Relaxed structures: amorphous In70Al16W14 oxide

A learned potential made each cell by melting and quenching, and DFT then relaxed it at 0 K.

A cell of the glass, with its volume free (Al6In26O63W5), relaxed in r2SCAN+rVV10:
100
Lattice="10.9339 0 0 0 10.9339 0 0 0 10.9339" pbc="T T T"
O 8.393 8.096 0.025
O 10.475 4.327 0.096
O 2.766 5.362 0.135
O 5.366 6.757 0.276
O 5.995 1.402 0.442
In 9.219 9.989 0.467
In 8.626 3.495 0.684
O 3.417 2.053 0.819
W 5.028 3.011 0.894
O 3.39 8.273 0.932
O 1.626 10.811 1.043
O 10.825 6.839 1.222
In 1.057 5.048 1.333
In 7.039 7.225 1.416
In 1.35 8.662 1.485
O 6.752 3.539 1.6
In 3.894 6.202 1.67
O 8.544 0.334 1.95
O 6.31 9.132 1.952
O 10.256 9.141 2.148
In 6.492 0.274 2.151
O 4.392 4.141 2.165
O 0.982 3.227 2.409
In 1.891 1.295 2.515
O 2.094 6.397 2.69
O 4.446 0.247 2.845
O 9.166 3.421 2.81
O 7.973 6.164 2.9
In 4.373 9.049 2.888
In 9.797 7.134 3.082
O 4.928 6.992 3.307
O 2.335 9.23 3.259
Al 10.692 3.702 3.601
In 7.351 4.019 3.621
In 9.469 10.423 3.645
O 6.383 1.813 3.72
O 10.91 5.455 3.847
O 0.414 0.422 3.993
Al 4.663 1.433 4.15
O 3.034 2.121 4.085
Al 1.557 6.114 4.331
O 9.888 8.554 4.715
O 5.786 9.513 4.721
In 4.652 5.72 4.912
O 5.91 4.216 5.025
O 2.693 4.907 4.955
In 1.374 9.652 4.988
O 0.466 3.093 5.113
Al 2.254 3.21 5.25
O 8.725 0.459 5.308
O 1.318 7.497 5.382
O 8.367 3.236 5.611
O 4.962 1.212 5.852
In 7.019 1.556 5.856
In 10.498 1.382 5.951
O 9.241 5.726 6.033
O 3.336 9.551 6.034
O 4.657 7.285 6.347
W 5.67 8.859 6.348
In 10.14 7.565 6.549
O 1.147 0.185 6.624
O 7.378 8.468 6.682
O 2.733 2.566 6.783
In 3.345 0.491 7.043
W 8.795 4.347 7.091
In 2.634 7.973 7.199
O 1.887 5.993 7.441
O 9.67 2.47 7.611
O 0.634 8.751 7.563
O 5.4 10.14 7.581
O 7.23 4.706 7.837
O 7.133 1.509 7.982
O 9.844 10.898 7.977
In 3.77 3.314 8.377
O 9.96 4.738 8.442
O 9.268 7.385 8.417
O 4.245 5.273 8.465
W 0.567 10.349 8.615
Al 8.707 1.174 8.716
O 2.457 10.095 8.694
O 4.082 1.369 8.916
In 7.764 8.637 8.902
O 5.891 7.817 9.026
O 1.895 3.962 9.166
W 2.302 5.852 9.21
O 1.004 1.131 9.307
O 3.264 7.523 9.262
In 5.937 0.432 9.378
In 0.025 3.037 9.38
In 6.108 5.695 9.424
O 7.942 10.595 9.691
O 0.783 6.569 9.755
O 9.184 2.033 10.203
O 5.191 3.777 10.245
O 10.912 9.594 10.163
In 9.686 6.363 10.255
Al 4.542 8.234 10.339
O 4.736 10.004 10.403
In 3.001 0.302 10.502
O 7.838 5.386 10.7

A cell of the glass, with its volume free (Al6In26O63W5), relaxed in r2SCAN+rVV10:
100
Lattice="10.8953 0 0 0 10.8953 0 0 0 10.8953" pbc="T T T"
O 10.195 10.594 0.024
In 4.876 3.014 0.115
O 2.032 10.582 0.439
O 6.878 2.877 0.493
O 5.891 10.81 0.541
O 0.213 5.049 0.64
Al 4.807 6.377 0.71
O 7.99 8.765 0.813
O 5.036 4.735 1.24
O 8.164 5.157 1.25
O 3.818 1.732 1.454
In 1.732 1.837 1.507
O 3.231 6.68 1.519
O 5.977 7.362 1.526
Al 9.921 0.177 1.727
O 8.221 0.471 1.922
In 6.287 9.403 2.014
O 4.036 9.286 2.086
In 7.931 6.945 2.195
O 10.74 1.632 2.403
In 6.688 4.129 2.354
In 0.253 5.64 2.516
O 1.432 8.461 2.452
O 1.951 3.734 2.73
W 3.24 7.875 2.862
O 10.355 9.909 2.977
O 2.147 0.251 3.269
In 4.469 1.272 3.353
O 6.19 2.474 3.439
O 9.671 6.934 3.398
O 9.928 4.202 3.501
O 7.532 8.546 3.624
O 5.833 10.637 3.738
In 7.581 1.014 3.831
O 7.114 5.565 3.839
O 1.884 6.1 3.829
Al 10.444 2.589 3.912
W 1.077 9.803 3.858
O 4.519 7.359 4.018
O 4.352 4.781 4.153
W 2.717 4.19 4.354
Al 9.141 8.258 4.574
O 2.502 8.756 4.584
O 3.379 2.404 4.7
O 9.097 1.873 4.816
In 8.88 5.186 4.984
O 0.859 2.967 5.058
O 0.012 8.516 5.156
In 5.726 6.264 5.333
In 6.675 9.576 5.449
O 0.733 10.866 5.421
O 8.732 9.812 5.458
In 1.522 7.071 5.725
O 8.306 7.062 5.833
In 2.036 1.446 6.016
O 2.311 4.882 6.029
O 6.635 0.667 6.247
O 6.503 4.516 6.332
O 10.739 6.025 6.382
O 5.774 8.126 6.483
O 3.415 0.065 6.721
O 9.161 3.927 6.712
In 8.27 2.021 6.893
In 10.318 9.987 6.858
In 0.365 4.101 6.996
O 4.258 2.987 7.314
O 2.629 7.919 7.296
O 4.767 5.906 7.442
O 9.72 0.843 7.717
In 5.085 1.006 7.66
O 1.195 2.278 7.727
In 9.142 6.672 7.683
Al 2.827 9.631 7.77
W 5.667 4.187 7.91
O 6.617 2.459 8.241
O 9.734 8.616 8.303
In 5.574 7.933 8.506
O 1.255 10.144 8.487
In 3.04 6.301 8.702
O 1.478 4.854 8.777
O 4.314 9.678 8.836
In 2.669 3.02 8.975
O 6.876 4.847 9.093
O 9.78 5.468 9.197
O 7.544 7.571 9.21
In 10.868 1.213 9.399
O 4.247 4.356 9.454
O 7.893 10.355 9.474
O 4.19 1.523 9.583
O 1.555 7.177 9.906
Al 0.437 5.802 10.023
O 4.531 7.056 10.016
W 8.678 8.8 10.015
O 9.18 2.294 10.091
In 8.517 4.221 10.373
In 0.965 9.083 10.441
O 1.374 2.337 10.462
In 7.616 1.047 10.819
O 10.131 7.908 10.75
In 3.97 10.693 10.806

A cell of the glass, with its volume free (Al6In26O63W5), relaxed in r2SCAN+rVV10:
100
Lattice="10.836 0 0 0 10.836 0 0 0 10.836" pbc="T T T"
O 10.544 10.597 0.107
Al 9.208 3.972 0.331
Al 5.658 8.697 0.327
In 10.148 7.247 0.43
O 1.33 8.121 0.404
O 2.334 4.572 0.516
In 4.154 3.529 0.591
In 6.768 5.67 0.827
O 2.178 0.749 0.863
In 2.984 6.753 0.862
O 3.964 8.644 0.877
O 10.36 5.322 1.082
O 10.341 2.764 1.278
O 8.1 0.26 1.406
O 4.803 5.657 1.599
O 5.203 0.932 1.704
In 1.026 9.954 1.661
O 8.024 4.247 1.83
O 8.208 7.057 1.772
O 6.253 8.914 1.972
In 0.961 4.29 2.173
In 8.292 9.165 2.18
O 10.357 8.462 2.32
In 9.054 1.647 2.553
O 4.324 3.201 2.714
O 2.305 6.094 2.741
O 0.147 0.64 2.987
In 4.399 9.013 3.001
In 8.976 5.617 3.078
O 2.276 9.009 3.161
W 5.211 1.663 3.346
O 6.899 2.139 3.487
In 4.172 5.361 3.544
O 1.393 3.064 3.717
In 0.928 7.505 3.741
O 0.04 5.533 3.871
O 8.665 10.361 3.938
O 4.789 10.773 4.107
O 9.593 2.572 4.298
O 4.761 7.314 4.262
W 0.716 1.387 4.586
O 2.383 0.829 4.729
O 8.223 5.518 4.967
O 4.638 2.064 5.228
O 3.284 4.622 5.219
In 7.926 3.41 5.29
O 5.933 4.4 5.339
O 10.28 8.195 5.295
O 7.558 8.325 5.259
In 1.235 4.534 5.364
W 8.968 9.415 5.427
O 10.773 0.048 5.656
O 1.635 6.86 5.706
Al 3.941 0.398 5.817
In 6.552 6.448 5.813
O 7.629 1.312 5.936
In 3.449 7.81 5.889
Al 4.494 3.662 6.021
O 0.76 2.559 6.114
O 2.988 9.719 6.158
O 5.49 10.594 6.763
O 4.799 6.811 6.93
O 8.604 10.062 7.091
In 0.095 6.963 7.179
O 8.528 3.492 7.291
O 0.569 4.893 7.342
W 6.93 0.598 7.387
O 3.243 1.165 7.363
In 1.6 10.6 7.488
O 8.935 7.066 7.557
O 4.146 3.877 7.738
In 10.416 2.877 7.756
O 6.156 2.081 8.046
O 6.757 5.717 8.007
O 6.766 8.454 8.144
O 0.458 8.87 8.142
O 0.077 0.924 8.485
Al 3.546 2.413 8.547
In 4.678 5.821 8.709
In 7.244 3.823 8.883
W 7.714 7.209 8.865
O 7.87 0.375 9.048
In 9.681 10.104 9.125
O 1.984 2.852 9.238
O 2.598 9.638 9.191
O 0.376 6.713 9.374
In 1.254 4.829 9.458
O 2.932 6.676 9.486
Al 1.648 8.14 9.461
O 10.347 3.581 9.739
O 4.388 1.919 10.084
O 8.299 5.494 10.117
O 8.774 8.325 10.052
O 5.528 4.496 10.154
O 6.15 7.237 10.317
O 5.649 10.192 10.264
In 0.585 1.676 10.55
O 7.861 2.775 10.561
In 3.663 10.747 10.553
In 6.814 0.999 10.804

A cell of the glass, with its volume free (Al6In26O63W5), relaxed in r2SCAN+rVV10:
100
Lattice="10.9352 0 0 0 10.9352 0 0 0 10.9352" pbc="T T T"
O 4.881 2.439 0.031
O 4.525 5.531 0.02
O 0.055 2.589 0.128
O 2.991 8.489 0.236
In 8.279 9.661 0.2
O 4.611 10.492 0.294
O 1.981 0.401 0.356
O 7.078 4.858 0.441
O 10.4 5.328 0.354
In 6.377 6.817 0.382
O 10.077 10.851 0.744
O 8.465 7.483 0.819
In 6.189 0.954 0.909
In 3.249 1.779 1.179
O 2.243 6.112 1.184
O 0.251 7.816 1.307
Al 4.299 9.068 1.328
O 7.354 2.342 1.936
In 3.842 4.967 1.946
O 5.196 7.655 1.89
O 7.311 10.283 1.92
Al 7.19 4.08 1.979
In 9.42 6.145 2.146
O 2.518 3.373 2.265
W 1.355 7.042 2.501
O 4.765 1.197 2.601
O 5.573 4.221 2.878
O 8.353 4.739 3.058
O 4.151 9.616 3.088
O 2.174 0.741 3.343
O 0.327 5.848 3.312
In 8.606 9.861 3.441
O 3.006 6.11 3.593
O 1.699 8.452 3.602
O 9.536 7.905 3.675
In 6.553 1.933 3.788
In 5.333 8.008 4.028
W 3.729 0.271 4.136
In 1.725 2.846 4.135
O 6.569 6.367 4.106
O 10.581 2.466 4.208
O 8.172 0.831 4.528
Al 5.84 4.847 4.537
O 10.289 10.547 4.545
O 7.16 8.912 4.734
O 5.523 0.492 4.915
O 3.589 2.069 4.885
In 0.237 8.726 5.062
In 8.334 6.943 5.161
O 6.41 3.361 5.316
Al 2.69 5.653 5.277
W 9.867 1.365 5.425
O 4.416 5.125 5.639
O 3.301 10.285 5.669
O 1.801 4.192 5.796
O 9.545 5.439 6.004
O 4.586 7.568 6.027
O 1.685 6.923 6.066
In 6.904 10.429 6.153
O 0.464 1.188 6.383
In 4.977 2.489 6.569
O 8.964 2.493 6.581
O 6.849 6.136 6.633
O 9.779 8.121 6.584
O 1.15 9.549 6.868
O 8.822 10.892 6.931
In 2.943 8.452 7.002
In 10.911 6.362 7.327
W 5.158 6.074 7.361
In 2.158 0.407 7.486
O 6.043 0.913 7.595
O 3.292 2.106 7.581
In 8.687 4.421 7.591
O 6.327 9.068 7.607
In 1.722 3.412 7.915
O 4.864 4.315 7.921
In 10.3 9.812 7.976
O 3.647 6.849 8.225
In 7.978 1.409 8.396
O 10.724 4.228 8.472
In 7.616 7.768 8.498
O 9.014 6.277 8.681
O 3.402 9.94 8.682
O 7.401 3.359 8.793
O 1.268 1.6 8.999
O 6.065 6.291 8.978
O 0.944 7.13 9.061
O 9.791 0.778 9.21
In 5.495 10.221 9.183
O 9.21 8.86 9.446
O 0.826 10.051 9.588
O 1.997 4.418 9.798
In 5.733 4.03 9.928
O 7.173 0.335 10.082
In 2.712 6.422 10.092
Al 0.278 4.181 10.267
In 10.192 7.17 10.332
O 6.519 8.602 10.256
Al 2.465 9.91 10.268
W 0.163 0.861 10.495

A cell of the glass, with its volume free (Al5In25O63W6), relaxed in r2SCAN+rVV10:
99
Lattice="10.8514 0 0 0 10.8514 0 0 0 10.8514" pbc="T T T"
Al 0.153 0.343 0.322
O 3.253 1.535 0.284
In 8.254 7.898 0.271
In 7.766 1.341 0.359
O 1.704 8.064 0.413
O 6.381 6.375 0.547
O 6.434 2.973 0.885
O 5.68 10.727 0.97
O 8.648 4.511 1.416
O 3.818 6.34 1.423
O 2.366 4.096 1.499
O 10.844 9.827 1.484
O 0.688 1.334 1.708
O 9.804 7.502 1.729
W 0.823 8.228 1.879
O 7.519 8.6 2.065
In 2.616 2.122 2.24
O 8.542 1.478 2.285
Al 2.561 5.573 2.418
O 0.954 6.288 2.415
W 5.095 10.223 2.571
In 7.416 3.391 2.742
In 9.934 5.416 2.673
O 4.947 8.46 2.673
O 3.451 0.107 2.855
O 6.179 5.123 3.147
In 10.178 0.466 3.169
Al 8.844 8.285 3.216
O 2.006 8.687 3.158
In 6.496 7.116 3.29
O 4.336 2.814 3.427
O 6.143 0.173 3.785
O 8.607 6.571 3.868
O 10.21 9.172 3.877
O 1.535 2.974 3.964
O 2.956 5.728 4.126
O 9.317 3.952 4.151
In 4.693 4.676 4.442
O 7.099 2.592 4.596
O 7.736 8.707 4.639
In 2.396 10.131 4.668
O 0.776 0.535 4.829
O 9.088 0.765 5.129
In 5.171 1.894 5.141
O 4.434 9.504 5.068
Al 8.774 2.58 5.238
O 5.459 6.968 5.215
O 10.806 6.553 5.308
O 3.132 1.341 5.565
In 7.324 10.472 5.582
W 1.649 2.487 5.671
In 9.192 5.272 5.822
In 1.813 6.181 5.912
In 9.684 8.37 5.861
O 10.59 2.59 5.962
W 4.41 8.07 6.19
O 2.461 8.548 6.18
O 5.048 3.812 6.267
Al 10.54 0.638 6.396
O 2.103 4.06 6.444
O 6.172 0.919 6.699
O 8.378 3.496 6.772
O 3.582 6.503 6.96
O 10.809 9.764 7.012
O 8.881 6.817 7.191
O 8.138 9.326 7.181
O 1.212 1.313 7.288
O 5.415 8.719 7.513
O 9.285 1.046 7.715
O 10.437 4.912 7.865
In 7.086 2.315 7.988
In 4.422 4.758 8.005
O 0.93 7.233 8.085
In 7.214 7.587 8.169
In 1.666 9.223 8.24
In 10.124 2.86 8.369
O 3.421 10.377 8.594
In 9.274 10.092 8.782
O 5.598 6.457 8.932
O 3.34 3.141 8.98
W 10.36 6.416 8.959
In 2.295 1.266 9.138
O 5.993 3.814 9.102
In 5.304 10.043 9.477
O 6.253 1.043 9.566
O 9.895 8.201 9.563
O 8.444 2.856 9.655
O 8.503 6.204 9.701
O 7.218 9.052 9.708
O 0.898 10.572 9.7
O 0.691 2.58 9.848
O 3.427 5.622 9.806
In 1.925 4.168 10.347
O 0.324 5.643 10.334
In 4.89 2.502 10.424
In 7.49 4.543 10.532
O 4.422 8.433 10.538
O 9.321 0.187 10.616
W 4.698 6.7 10.706

A cell of the glass, with its volume free (Al6In26O63W5), relaxed in r2SCAN+rVV10:
100
Lattice="10.9802 0 0 0 10.9802 0 0 0 10.9802" pbc="T T T"
O 0.036 3.198 0.14
W 6.84 4.68 0.095
In 4.478 9.625 0.114
In 7.327 8.107 0.204
O 5.643 3.571 0.744
In 10.564 7.23 0.727
O 10.438 0.094 0.818
O 8.412 3.637 0.826
W 9.344 1.981 0.877
O 4.957 0.578 0.967
O 2.599 4.156 1.038
In 3.951 2.34 1.231
O 7.176 6.062 1.229
O 3.79 6.366 1.368
In 1.565 10.474 1.405
O 7.974 1.062 1.518
Al 1.112 3.139 1.496
O 8.84 8.157 1.576
O 5.883 8.91 1.554
O 1.98 1.583 1.879
O 0.52 8.634 1.925
O 3.241 9.329 1.89
O 10.141 5.785 2.326
O 10.466 2.299 2.351
In 6.298 10.976 2.375
In 9.674 9.892 2.529
In 3.084 5.062 3.001
In 8.363 6.67 3.139
In 4.445 8.184 3.129
O 4.103 3.224 3.178
O 1.24 3.892 3.181
O 7.827 10.05 3.328
O 0.518 10.643 3.447
Al 0.151 5.238 3.639
O 6.04 1.581 3.806
In 0.921 1.651 3.894
O 7.375 4.965 4.015
O 1.409 6.436 4.022
In 0.963 8.578 4.033
O 4.244 6.305 4.155
O 6.738 7.536 4.26
O 9.661 8.043 4.271
O 5.33 9.849 4.261
O 3.022 1.214 4.541
O 9.026 1.481 4.579
In 8.476 3.405 4.622
Al 6.964 9.235 4.616
W 4.588 2.136 4.676
O 2.927 8.575 4.944
O 10.206 4.599 4.967
In 5.947 5.836 5.328
O 4.928 3.657 5.615
O 0.502 1.862 5.923
In 2.509 6.653 5.912
Al 9.498 8.737 5.913
O 0.199 9.267 5.898
O 8.012 9.774 5.912
O 2.204 4.544 6.138
In 4.15 9.934 6.058
O 4.942 1 6.264
In 8.465 0.967 6.47
In 0.345 3.819 6.547
O 8.099 3.098 6.721
In 0.681 0.032 6.844
O 4.216 6.097 6.966
O 5.618 8.7 6.992
O 6.738 5.626 7.259
O 8.941 7.867 7.329
In 3.766 4.062 7.487
O 2.594 10.256 7.516
O 1.357 7.228 7.591
O 9.748 10.799 7.64
O 2.81 2.139 7.71
Al 7.068 3.994 7.816
O 7.081 0.504 7.945
Al 5.565 1.307 7.918
O 5.577 3.055 8.147
O 10.577 4.845 8.105
In 7.379 9.399 8.055
In 5.373 7.031 8.365
In 10.387 6.98 8.441
In 1.994 8.69 8.919
O 4.523 0.373 8.998
O 0.901 0.6 8.988
W 2.728 0.955 9.068
O 7.758 4.11 9.456
O 3.308 4.656 9.482
O 5.863 8.546 9.738
In 10.034 10.574 9.726
O 3.426 7.379 9.826
O 0.104 8.603 9.799
In 9.839 4.259 9.894
O 8.327 9.433 9.906
O 5.784 5.677 10.001
O 9.263 1.673 10.068
O 9.39 6.299 10.224
O 2.864 2.054 10.42
O 2.588 10.216 10.352
W 2.949 5.828 10.782
O 1.201 6.111 10.814
